Relaxed crystal structures

Zr2TaC2N (P-3m1), relaxed in r2SCAN:
{"group": "P-3m1", "cell": {"a": 3.242, "c": 7.927}, "sites": [["Ta", "1a", 0, 0, 0], ["C", "2d", "1/3", "2/3", 0.1591], ["Zr", "2d", "2/3", "1/3", 0.3257], ["N", "1b", 0, 0, 0.5]]}

BaZr2TaC2N2 (R-3m), relaxed in r2SCAN:
{"group": "R-3m", "cell": {"a": 3.297, "c": 35.139}, "sites": [["Ba", "3a", 0, 0, 0], ["Ta", "3b", 0, 0, 0.5], ["C", "6c", 0, 0, 0.1315], ["Zr", "6c", 0, 0, 0.2429], ["N", "6c", 0, 0, 0.3916]]}

NaZr2TaC2O2 (R-3m), relaxed in r2SCAN:
{"group": "R-3m", "cell": {"a": 3.237, "c": 32.158}, "sites": [["Na", "3a", 0, 0, 0], ["Ta", "3b", 0, 0, 0.5], ["C", "6c", 0, 0, 0.1269], ["Zr", "6c", 0, 0, 0.2458], ["O", "6c", 0, 0, 0.3819]]}

Na2Zr6Ta3C6O6 (C2/m), relaxed in r2SCAN:
{"group": "C2/m", "cell": {"a": 5.595, "b": 9.696, "c": 10.963, "beta": 99.75}, "sites": [["Na", "4g", 0, 0.3327, 0], ["O", "4i", 0.3947, 0, 0.1531], ["O", "8j", 0.3797, 0.3288, 0.153], ["Zr", "4i", 0.7561, 0, 0.2592], ["Zr", "8j", 0.7524, 0.3347, 0.2606], ["C", "4i", 0.1268, 0, 0.3819], ["C", "8j", 0.1279, 0.3336, 0.3819], ["Ta", "2d", 0, 0.5, 0.5], ["Ta", "4h", 0, 0.1653, 0.5]]}

LiZr2TaC2O2 (R-3m), relaxed in r2SCAN:
{"group": "R-3m", "cell": {"a": 3.218, "c": 30.651}, "sites": [["Li", "3a", 0, 0, 0], ["Ta", "3b", 0, 0, 0.5], ["C", "6c", 0, 0, 0.1248], ["Zr", "6c", 0, 0, 0.25], ["O", "6c", 0, 0, 0.3756]]}

Li2Zr6Ta3C6O6 (C2/m), relaxed in r2SCAN:
{"group": "C2/m", "cell": {"a": 5.581, "b": 9.677, "c": 10.367, "beta": 100.31}, "sites": [["Li", "4g", 0, 0.3306, 0], ["O", "4i", 0.3916, 0, 0.1322], ["O", "8j", 0.3704, 0.3263, 0.1319], ["Zr", "4i", 0.7518, 0, 0.2443], ["Zr", "8j", 0.7471, 0.3352, 0.2463], ["C", "4i", 0.1244, 0, 0.3748], ["C", "8j", 0.1255, 0.3337, 0.3747], ["Ta", "2d", 0, 0.5, 0.5], ["Ta", "4h", 0, 0.1651, 0.5]]}

LiZr2TaC2O2 (R-3m), relaxed in PBEsol:
{"group": "R-3m", "cell": {"a": 3.198, "c": 30.48}, "sites": [["Li", "3a", 0, 0, 0], ["Ta", "3b", 0, 0, 0.5], ["C", "6c", 0, 0, 0.1249], ["Zr", "6c", 0, 0, 0.25], ["O", "6c", 0, 0, 0.3755]]}

LiZr2Ta2C3O2 (R-3m), relaxed in r2SCAN:
{"group": "R-3m", "cell": {"a": 3.193, "c": 38.575}, "sites": [["Li", "3a", 0, 0, 0], ["C", "3b", 0, 0, 0.5], ["C", "6c", 0, 0, 0.1004], ["Ta", "6c", 0, 0, 0.2], ["O", "6c", 0, 0, 0.2998], ["Zr", "6c", 0, 0, 0.3996]]}

Li2Zr3Ta2C4N2 (P-3m1), relaxed in r2SCAN:
{"group": "P-3m1", "cell": {"a": 3.23, "c": 16.405}, "sites": [["Zr", "1a", 0, 0, 0], ["C", "2d", "1/3", "2/3", 0.0852], ["Ta", "2d", "2/3", "1/3", 0.1618], ["C", "2c", 0, 0, 0.2389], ["Zr", "2d", "1/3", "2/3", 0.3237], ["N", "2d", "2/3", "1/3", 0.4028], ["Li", "2d", "2/3", "1/3", 0.5304]]}

Li2Zr3Ta2C4N2 (R-3m), relaxed in r2SCAN:
{"group": "R-3m", "cell": {"a": 3.241, "c": 48.216}, "sites": [["Zr", "3a", 0, 0, 0], ["C", "6c", 0, 0, 0.3624], ["Ta", "6c", 0, 0, 0.2786], ["C", "6c", 0, 0, 0.0811], ["Zr", "6c", 0, 0, 0.4434], ["N", "6c", 0, 0, 0.1978], ["Li", "6c", 0, 0, 0.1534]]}

LiZr2Ta2C3O2 (P3m1), relaxed in r2SCAN:
{"group": "P3m1", "cell": {"a": 3.205, "c": 13.127}, "sites": [["C", "1a", 0, 0, 0], ["Ta", "1b", "1/3", "2/3", 0.0974], ["C", "1c", "2/3", "1/3", 0.1944], ["Zr", "1a", 0, 0, 0.2926], ["O", "1b", "1/3", "2/3", 0.3946], ["Li", "1c", "2/3", "1/3", 0.4759], ["O", "1c", "2/3", "1/3", 0.6163], ["Zr", "1a", 0, 0, 0.7045], ["C", "1b", "1/3", "2/3", 0.806], ["Ta", "1c", "2/3", "1/3", 0.9038]]}

LiZr2Ta2C3O2 (P2/m), relaxed in r2SCAN:
{"group": "P2/m", "cell": {"a": 5.563, "b": 3.195, "c": 13.125, "beta": 91.71}, "sites": [["C", "1a", 0, 0, 0], ["C", "1e", 0.5, 0.5, 0], ["Ta", "2m", 0.3377, 0, 0.0976], ["Ta", "2n", 0.8399, 0.5, 0.0973], ["C", "2m", 0.6807, 0, 0.194], ["C", "2n", 0.1778, 0.5, 0.1946], ["Zr", "2m", 0.0214, 0, 0.2952], ["Zr", "2n", 0.5183, 0.5, 0.2937], ["O", "2m", 0.3695, 0, 0.3892], ["O", "2n", 0.8472, 0.5, 0.3906], ["Li", "2m", 0.7205, 0, 0.474]]}
